Relaxed crystal structures

CuInS2 (P-4m2), relaxed in r2SCAN:
{"group": "P-4m2", "cell": {"a": 3.932, "c": 5.489}, "sites": [["Cu", "1a", 0, 0, 0], ["In", "1c", 0.5, 0.5, 0.5], ["S", "2g", 0, 0.5, 0.222]]}

CuInS2 (Cmmm), relaxed in r2SCAN:
{"group": "Cmmm", "cell": {"a": 9.189, "b": 9.851, "c": 3.942}, "sites": [["Cu", "4g", 0.1756, 0, 0], ["In", "4j", 0, 0.3256, 0.5], ["S", "4i", 0, 0.1744, 0], ["S", "4h", 0.2991, 0, 0.5]]}

CuInS2 (P2/m), relaxed in r2SCAN:
{"group": "P2/m", "cell": {"a": 6.579, "b": 3.936, "c": 6.826, "beta": 94.07}, "sites": [["Cu", "2m", 0.1492, 0, 0.1981], ["In", "2n", 0.657, 0.5, 0.3094], ["S", "2m", 0.7961, 0, 0.1455], ["S", "2n", 0.2746, 0.5, 0.3225]]}

CuInS2 (Pmc21), relaxed in r2SCAN:
{"group": "Pmc2_1", "cell": {"a": 3.915, "b": 6.741, "c": 6.433}, "sites": [["Cu", "2a", 0, 0.3308, 0], ["In", "2b", 0.5, 0.8294, -0.0002], ["S", "2a", 0, 0.3531, 0.3577], ["S", "2b", 0.5, 0.8169, 0.3873]]}

CuInS2 (P3m1), relaxed in r2SCAN:
{"group": "P3m1", "cell": {"a": 3.775, "c": 6.263}, "sites": [["In", "1a", 0, 0, 0], ["Cu", "1b", "1/3", "2/3", 0.5679], ["S", "1b", "1/3", "2/3", 0.2155], ["S", "1c", "2/3", "1/3", 0.7299]]}

CuInSeS (Pmm2), relaxed in r2SCAN:
{"group": "Pmm2", "cell": {"a": 4.014, "b": 4.032, "c": 5.646}, "sites": [["Cu", "1a", 0, 0, 0], ["In", "1d", 0.5, 0.5, 0.464], ["S", "1b", 0, 0.5, 0.1963], ["Se", "1c", 0.5, 0, 0.7533]]}
